Relaxed surfaces of WAlSi (Fdd2)

Miller indices refer to the conventional cell with roughly a = 4.7 Å, b = 8.7 Å, c = 8.2 Å. A slab's termination, or an adsorbate's site, needn't be the most stable one. Unless it was free, the lattice is the bulk crystal's, which may come from another functional.

A (010) slab (4 Al, 4 Si and 4 W atoms), relaxed in RPBE:
12
Lattice="4.8011 0 0 -2.4151 4.1494 0 0 0 21.357" pbc="T T F"
Si 0.033 1.27 7.23
Al 2.5 2.617 7.179
W 0.074 3.946 7.581
W 1.132 2.246 9.495
Al 3.611 0.856 9.603
Si -1.357 3.563 9.583
Al 1.211 0.856 11.754
Si 1.043 3.563 11.774
W -1.269 2.246 11.862
W 2.474 3.946 13.776
Si 2.433 1.27 14.127
Al 0.099 2.617 14.178

A (010) slab with H added as an adsorbate (12 Al, 1 H, 12 Si and 12 W atoms), relaxed in RPBE with the first 18 atoms held:
37
Lattice="-0.0292 8.2988 0 -7.187 -4.1494 0 0 0 21.357" pbc="T T F"
Al -4.687 -1.532 5.929
Al -7.102 2.617 5.929
Al -2.301 2.617 5.929
Si -7.154 -2.879 5.98
Si -4.768 1.27 5.98
Si -2.382 5.42 5.98
W -7.113 -0.203 6.331
W -2.312 -0.203 6.331
W -4.727 3.946 6.331
W -6.055 -1.903 8.245
W -3.669 2.246 8.245
W -1.283 6.396 8.245
Si -3.743 -0.587 8.333
Si -6.158 3.563 8.333
Si -1.357 3.563 8.333
Al -5.991 0.856 8.353
Al -1.19 0.856 8.353
Al -3.605 5.005 8.353
Al -5.991 -3.308 10.468
Si -6.137 -0.585 10.534
Si -1.337 -0.579 10.514
Al -3.585 0.856 10.519
Si -3.747 3.558 10.533
Al -1.209 4.992 10.51
W -3.653 -1.907 10.632
W -6.063 2.237 10.603
W -1.25 2.239 10.576
W -7.15 3.993 12.526
W -4.71 -0.147 12.577
W -2.372 4.03 12.565
Si -2.291 1.356 12.846
Si -4.853 5.306 12.766
Al -7.099 -1.464 12.906
Si -7.182 1.3 12.867
Al -4.708 2.604 12.945
Al -2.331 6.828 12.937
H -3.836 -0.941 13.98

A (010) slab with H added as an adsorbate (12 Al, 1 H, 12 Si and 12 W atoms), relaxed in RPBE with the first 18 atoms held:
37
Lattice="-0.0292 8.2988 0 -7.187 -4.1494 0 0 0 21.357" pbc="T T F"
Al -4.687 -1.532 5.929
Al -7.102 2.617 5.929
Al -2.301 2.617 5.929
Si -7.154 -2.879 5.98
Si -4.768 1.27 5.98
Si -2.382 5.42 5.98
W -7.113 -0.203 6.331
W -2.312 -0.203 6.331
W -4.727 3.946 6.331
W -6.055 -1.903 8.245
W -3.669 2.246 8.245
W -1.283 6.396 8.245
Si -3.743 -0.587 8.333
Si -6.158 3.563 8.333
Si -1.357 3.563 8.333
Al -5.991 0.856 8.353
Al -1.19 0.856 8.353
Al -3.605 5.005 8.353
Al -6.001 -3.338 10.533
Si -6.127 -0.582 10.521
Al -3.56 0.846 10.483
Si -3.769 3.576 10.512
Al -1.187 5.014 10.492
W -3.649 -1.901 10.609
Si -1.255 -0.597 10.562
W -6.03 2.211 10.557
W -1.265 2.268 10.626
W -4.691 -0.174 12.519
W -2.335 3.976 12.5
W -7.197 4.109 12.718
Si -7.15 1.332 12.796
Si -2.423 1.29 12.842
Si -4.807 5.462 12.845
Al -4.747 2.718 12.898
Al -2.297 6.816 12.926
Al -7.082 -1.436 12.95
H -0.008 0 14.47

A (010) slab with N added as an adsorbate (12 Al, 1 N, 12 Si and 12 W atoms), relaxed in RPBE with the first 18 atoms held:
37
Lattice="-0.0292 8.2988 0 -7.187 -4.1494 0 0 0 21.357" pbc="T T F"
Al -4.687 -1.532 5.929
Al -7.102 2.617 5.929
Al -2.301 2.617 5.929
Si -7.154 -2.879 5.98
Si -4.768 1.27 5.98
Si -2.382 5.42 5.98
W -7.113 -0.203 6.331
W -2.312 -0.203 6.331
W -4.727 3.946 6.331
W -6.055 -1.903 8.245
W -3.669 2.246 8.245
W -1.283 6.396 8.245
Si -3.743 -0.587 8.333
Si -6.158 3.563 8.333
Si -1.357 3.563 8.333
Al -5.991 0.856 8.353
Al -1.19 0.856 8.353
Al -3.605 5.005 8.353
Al -5.966 -3.276 10.504
Si -6.141 -0.581 10.54
Si -1.343 -0.584 10.491
Al -3.591 0.838 10.495
Si -3.735 3.552 10.534
Al -1.2 4.992 10.51
W -3.64 -1.922 10.618
W -1.242 2.236 10.617
W -6.06 2.255 10.595
W -7.127 3.899 12.48
W -4.764 -0.215 12.602
W -2.32 3.947 12.571
Si -2.382 1.25 12.846
Si -4.754 5.215 12.845
Si -7.158 1.248 12.88
Al -4.705 2.557 12.939
Al -2.231 6.72 12.866
Al -7.17 -1.619 13.075
N -5.314 -1.63 13.796

A (010) slab with N added as an adsorbate (12 Al, 1 N, 12 Si and 12 W atoms), relaxed in RPBE with the first 18 atoms held:
37
Lattice="-0.0292 8.2988 0 -7.187 -4.1494 0 0 0 21.357" pbc="T T F"
Al -4.687 -1.532 5.929
Al -7.102 2.617 5.929
Al -2.301 2.617 5.929
Si -7.154 -2.879 5.98
Si -4.768 1.27 5.98
Si -2.382 5.42 5.98
W -7.113 -0.203 6.331
W -2.312 -0.203 6.331
W -4.727 3.946 6.331
W -6.055 -1.903 8.245
W -3.669 2.246 8.245
W -1.283 6.396 8.245
Si -3.743 -0.587 8.333
Si -6.158 3.563 8.333
Si -1.357 3.563 8.333
Al -5.991 0.856 8.353
Al -1.19 0.856 8.353
Al -3.605 5.005 8.353
Al -5.932 -3.333 10.501
Si -6.133 -0.581 10.519
Si -1.277 -0.614 10.507
Al -3.532 0.868 10.461
Al -1.202 4.973 10.549
W -3.654 -1.873 10.629
W -6.045 2.224 10.564
W -1.19 2.207 10.589
Si -3.72 3.563 10.553
W -4.66 -0.131 12.468
W -7.115 4.069 12.612
W -2.433 4.061 12.625
Si -7.103 1.369 12.847
Si -2.427 1.388 12.787
Al -4.689 2.624 12.897
Al -2.254 6.873 12.93
Al -7.119 -1.304 13.004
Si -4.547 5.636 13.126
N -6.258 -2.909 13.742

A (010) slab (12 Al, 12 Si and 12 W atoms), relaxed in RPBE with the first 18 atoms held:
36
Lattice="-0.0292 8.2988 0 -7.187 -4.1494 0 0 0 21.357" pbc="T T F"
Al -4.687 -1.532 5.929
Al -7.102 2.617 5.929
Al -2.301 2.617 5.929
Si -7.154 -2.879 5.98
Si -4.768 1.27 5.98
Si -2.382 5.42 5.98
W -7.113 -0.203 6.331
W -2.312 -0.203 6.331
W -4.727 3.946 6.331
W -6.055 -1.903 8.245
W -3.669 2.246 8.245
W -1.283 6.396 8.245
Si -3.743 -0.587 8.333
Si -6.158 3.563 8.333
Si -1.357 3.563 8.333
Al -5.991 0.856 8.353
Al -1.19 0.856 8.353
Al -3.605 5.005 8.353
Al -5.977 -3.293 10.504
Si -6.146 -0.586 10.522
Si -1.342 -0.585 10.523
Al -3.59 0.858 10.506
Si -3.758 3.562 10.525
Al -1.208 5.004 10.506
W -3.657 -1.9 10.612
W -6.071 2.246 10.61
W -1.268 2.244 10.607
W -4.717 -0.204 12.526
W -7.13 3.947 12.528
W -2.336 3.953 12.533
Al -7.093 -1.527 12.926
Si -7.176 1.273 12.877
Si -2.367 1.277 12.879
Al -4.705 2.616 12.927
Si -4.788 5.42 12.881
Al -2.321 6.772 12.93

A (110) slab with H added as an adsorbate (8 Al, 1 H, 8 Si and 8 W atoms), relaxed in RPBE with the first 12 atoms held:
25
Lattice="5.0187 0 0 0 8.3241 0 0 0 21.0508" pbc="T T F"
Al 4.894 0.725 5.885
Al 1.966 2.591 5.894
Si 4.636 3.677 6.055
Si 2.216 5.696 6.12
W 4.74 6.336 6.293
W 2.411 8.264 6.397
W 3.545 2.065 7.997
W 1.137 4.107 8.114
Si 1.045 1.306 8.198
Al 3.633 4.939 8.255
Si 3.776 7.569 8.348
Al 1.239 6.937 8.36
Al 4.934 2.755 10.149
Al 2.537 0.766 10.265
Si 2.408 3.441 10.274
Si 0.058 5.418 10.368
W 2.583 6.263 10.48
W 0.043 8.267 10.481
W 1.303 2.096 12.229
W 3.854 3.996 12.28
Si 3.833 1.45 12.424
Al 1.36 4.865 12.63
Al 4.172 6.673 12.611
Si 1.537 7.727 12.553
H 3.003 4.886 13.627

A (110) slab with H added as an adsorbate (8 Al, 1 H, 8 Si and 8 W atoms), relaxed in RPBE with the first 12 atoms held:
25
Lattice="5.0187 0 0 0 8.3241 0 0 0 21.0508" pbc="T T F"
Al 4.894 0.725 5.885
Al 1.966 2.591 5.894
Si 4.636 3.677 6.055
Si 2.216 5.696 6.12
W 4.74 6.336 6.293
W 2.411 8.264 6.397
W 3.545 2.065 7.997
W 1.137 4.107 8.114
Si 1.045 1.306 8.198
Al 3.633 4.939 8.255
Si 3.776 7.569 8.348
Al 1.239 6.937 8.36
Al 4.912 2.796 10.195
Si 2.378 3.422 10.219
Al 2.532 0.8 10.312
Si 0.098 5.49 10.376
W 0.003 8.285 10.401
W 2.621 6.247 10.569
W 1.398 2.209 12.245
W 3.755 4.11 12.184
Si 1.465 7.891 12.427
Si 3.94 1.426 12.525
Al 1.261 4.936 12.679
Al 4.138 6.874 12.713
H 3.901 0.184 13.64

A (110) slab with N added as an adsorbate (8 Al, 1 N, 8 Si and 8 W atoms), relaxed in RPBE with the first 12 atoms held:
25
Lattice="5.0187 0 0 0 8.3241 0 0 0 21.0508" pbc="T T F"
Al 4.894 0.725 5.885
Al 1.966 2.591 5.894
Si 4.636 3.677 6.055
Si 2.216 5.696 6.12
W 4.74 6.336 6.293
W 2.411 8.264 6.397
W 3.545 2.065 7.997
W 1.137 4.107 8.114
Si 1.045 1.306 8.198
Al 3.633 4.939 8.255
Si 3.776 7.569 8.348
Al 1.239 6.937 8.36
Al 4.927 2.804 10.235
Si 2.402 3.351 10.174
Al 2.546 0.756 10.324
Si 0.087 5.529 10.311
W 0.028 8.292 10.369
W 2.592 6.174 10.579
W 3.578 4.233 12.195
W 1.473 2.206 12.342
Si 4.032 1.41 12.381
Si 1.468 7.885 12.549
Al 4.05 7.046 12.642
Al 1.038 5.196 12.765
N 2.143 3.77 13.425

A (110) slab with N added as an adsorbate (8 Al, 1 N, 8 Si and 8 W atoms), relaxed in RPBE with the first 12 atoms held:
25
Lattice="5.0187 0 0 0 8.3241 0 0 0 21.0508" pbc="T T F"
Al 4.894 0.725 5.885
Al 1.966 2.591 5.894
Si 4.636 3.677 6.055
Si 2.216 5.696 6.12
W 4.74 6.336 6.293
W 2.411 8.264 6.397
W 3.545 2.065 7.997
W 1.137 4.107 8.114
Si 1.045 1.306 8.198
Al 3.633 4.939 8.255
Si 3.776 7.569 8.348
Al 1.239 6.937 8.36
Al 2.492 0.803 10.234
Al 4.946 2.766 10.187
Si 2.415 3.512 10.308
Si 0.107 5.458 10.41
W 5.011 8.283 10.441
W 2.606 6.264 10.478
Si 3.784 1.36 12.34
W 4.03 4.09 12.299
W 1.334 2.183 12.351
Si 1.479 7.828 12.501
Al 4.124 6.8 12.668
Al 1.635 5.192 12.868
N 0.566 3.675 13.405

A (110) slab (8 Al, 8 Si and 8 W atoms), relaxed in RPBE with the first 12 atoms held:
24
Lattice="5.0187 0 0 0 8.3241 0 0 0 21.0508" pbc="T T F"
Al 4.894 0.725 5.885
Al 1.966 2.591 5.894
Si 4.636 3.677 6.055
Si 2.216 5.696 6.12
W 4.74 6.336 6.293
W 2.411 8.264 6.397
W 3.545 2.065 7.997
W 1.137 4.107 8.114
Si 1.045 1.306 8.198
Al 3.633 4.939 8.255
Si 3.776 7.569 8.348
Al 1.239 6.937 8.36
Al 4.924 2.772 10.19
Si 2.389 3.409 10.205
Al 2.527 0.78 10.295
Si 0.101 5.466 10.353
W 0.005 8.266 10.439
W 2.62 6.23 10.552
W 3.759 4.1 12.156
W 1.422 2.177 12.259
Si 3.948 1.532 12.431
Si 1.526 7.838 12.497
Al 1.278 4.891 12.665
Al 4.193 6.75 12.661

A (113) slab (8 Al, 8 Si and 8 W atoms), relaxed in RPBE with the first 12 atoms held:
24
Lattice="5.0187 0 0 -1.595 7.5597 0 0 0 22.3467" pbc="T T F"
W 0 4.582 9.713
Si 1.141 7.084 9.686
Al 3.877 2.096 9.765
Si 1.368 2.426 10.265
Al 2.509 4.998 10.344
W -1.368 7.484 10.292
W 2.736 1.07 12.03
Si 3.877 3.572 12.003
Al 0 6.144 12.081
W 1.368 3.972 12.609
Si 2.509 6.474 12.582
Al 0.227 1.486 12.66
Si 0.008 2.979 7.447
Al 1.152 5.668 7.377
W 4.026 0.512 7.694
Al 1.523 0.883 7.756
Si 3.607 5.839 7.935
W 2.512 3.44 8.059
W 3.803 5.144 14.231
Si -0.041 7.538 14.519
Al 2.566 2.598 14.57
W 4.066 0.385 14.7
Si 0.004 2.967 14.854
Al 1.316 5.399 15.075

A (113) slab (8 Al, 8 Si and 8 W atoms), relaxed in RPBE with the first 12 atoms held:
24
Lattice="5.0187 0 0 -1.595 7.5597 0 0 0 22.3467" pbc="T T F"
Al 1.316 5.399 6.022
Si 0.004 2.967 6.242
W 4.066 0.385 6.397
Al 2.566 2.598 6.527
Si -0.041 7.538 6.578
W 3.803 5.144 6.866
Al 0.227 1.486 8.436
W 1.368 3.972 8.488
Si 2.509 6.474 8.515
Al 0 6.144 9.015
W 2.736 1.07 9.067
Si 3.877 3.572 9.094
Al 2.535 4.991 10.787
Si 1.376 2.41 10.896
W -1.404 7.491 10.963
Al 3.869 2.161 11.253
W 0.041 4.58 11.399
Si 1.093 7.069 11.362
W 2.547 3.429 13.063
Si 3.651 5.781 13.238
W 4.097 0.49 13.317
Al 1.593 0.883 13.387
Si 0.038 2.972 13.654
Al 1.183 5.664 13.707

A (113) slab with H added as an adsorbate (8 Al, 1 H, 8 Si and 8 W atoms), relaxed in RPBE with the first 12 atoms held:
25
Lattice="5.0187 0 0 -1.595 7.5597 0 0 0 22.3467" pbc="T T F"
Al 1.316 5.399 6.022
Si 0.004 2.967 6.242
W 4.066 0.385 6.397
Al 2.566 2.598 6.527
Si -0.041 7.538 6.578
W 3.803 5.144 6.866
Al 0.227 1.486 8.436
W 1.368 3.972 8.488
Si 2.509 6.474 8.515
Al 0 6.144 9.015
W 2.736 1.07 9.067
Si 3.877 3.572 9.094
Al 2.541 4.99 10.779
Si 1.382 2.407 10.898
W -1.399 7.483 10.954
Al 3.881 2.154 11.262
W 0.047 4.593 11.362
Si 1.099 7.063 11.364
W 2.527 3.427 13.053
Si 3.638 5.77 13.197
W 4.095 0.529 13.396
Al 1.571 0.89 13.456
Si 0.016 3.044 13.628
Al 1.155 5.681 13.737
H 0.187 0.566 14.802

A (113) slab with H added as an adsorbate (8 Al, 1 H, 8 Si and 8 W atoms), relaxed in RPBE with the first 12 atoms held:
25
Lattice="5.0187 0 0 -1.595 7.5597 0 0 0 22.3467" pbc="T T F"
Al 1.152 5.668 6.127
Si 0.008 2.979 6.197
W 4.026 0.512 6.444
Al 1.523 0.883 6.506
Si 3.607 5.839 6.685
W 2.512 3.44 6.809
Si 1.141 7.084 8.436
Al 3.877 2.096 8.515
W 0 4.582 8.463
Si 1.368 2.426 9.015
W -1.368 7.484 9.042
Al 2.509 4.998 9.094
W 2.76 1.056 10.804
Si 3.887 3.54 10.793
Al -0.019 6.119 10.836
Si 2.466 6.445 11.32
Al 0.271 1.447 11.446
W 1.383 3.944 11.397
W 3.842 5.119 12.984
Si 0.015 7.439 13.144
Al 2.646 2.586 13.323
W 4.129 0.4 13.552
Si 0.083 2.948 13.617
Al 1.376 5.382 13.897
H 3.177 1.223 14.808

A (113) slab with N added as an adsorbate (8 Al, 1 N, 8 Si and 8 W atoms), relaxed in RPBE with the first 12 atoms held:
25
Lattice="5.0187 0 0 -1.595 7.5597 0 0 0 22.3467" pbc="T T F"
Al 1.152 5.668 6.127
Si 0.008 2.979 6.197
W 4.026 0.512 6.444
Al 1.523 0.883 6.506
Si 3.607 5.839 6.685
W 2.512 3.44 6.809
Si 1.141 7.084 8.436
Al 3.877 2.096 8.515
W 0 4.582 8.463
Si 1.368 2.426 9.015
W -1.368 7.484 9.042
Al 2.509 4.998 9.094
W 2.74 1.06 10.769
Si 3.898 3.529 10.79
Al -0.007 6.086 10.807
Si 2.491 6.479 11.322
W 1.404 3.949 11.425
Al 0.247 1.47 11.473
Si 0.13 7.523 12.969
W 3.808 5.164 13.072
Al 2.619 2.519 13.349
W 4.172 0.242 13.624
Si 0.07 2.885 13.768
Al 1.228 5.194 13.939
N 2.784 6.109 14.569

A (113) slab with N added as an adsorbate (8 Al, 1 N, 8 Si and 8 W atoms), relaxed in RPBE with the first 12 atoms held:
25
Lattice="5.0187 0 0 -1.595 7.5597 0 0 0 22.3467" pbc="T T F"
Al 1.316 5.399 6.022
Si 0.004 2.967 6.242
W 4.066 0.385 6.397
Al 2.566 2.598 6.527
Si -0.041 7.538 6.578
W 3.803 5.144 6.866
Al 0.227 1.486 8.436
W 1.368 3.972 8.488
Si 2.509 6.474 8.515
Al 0 6.144 9.015
W 2.736 1.07 9.067
Si 3.877 3.572 9.094
Al 2.503 4.996 10.755
W -1.384 7.504 10.819
Si 1.364 2.408 10.911
Al 3.884 2.157 11.262
W 0.011 4.62 11.444
Si 1.111 7.117 11.395
W 2.505 3.427 13.059
Si 3.549 5.901 13.079
W 3.885 0.538 13.493
Al 1.392 0.908 13.498
Si -0.041 3.02 13.753
Al 1.07 5.532 13.906
N 1.051 7.301 14.657

A (113) slab (8 Al, 8 Si and 8 W atoms), relaxed in RPBE with the first 12 atoms held:
24
Lattice="5.0187 0 0 -1.595 7.5597 0 0 0 22.3467" pbc="T T F"
Al 1.152 5.668 6.127
Si 0.008 2.979 6.197
W 4.026 0.512 6.444
Al 1.523 0.883 6.506
Si 3.607 5.839 6.685
W 2.512 3.44 6.809
Si 1.141 7.084 8.436
Al 3.877 2.096 8.515
W 0 4.582 8.463
Si 1.368 2.426 9.015
W -1.368 7.484 9.042
Al 2.509 4.998 9.094
Si 3.878 3.573 10.824
Al -0.011 6.169 10.885
W 2.846 1.077 10.968
Si 2.499 6.417 11.264
Al 0.345 1.493 11.379
W 1.367 3.976 11.358
W 3.777 5.163 13.003
W 3.954 0.479 13.336
Si -0.145 7.534 13.31
Al 2.511 2.706 13.441
Si -0.031 2.986 13.583
Al 1.294 5.42 13.818
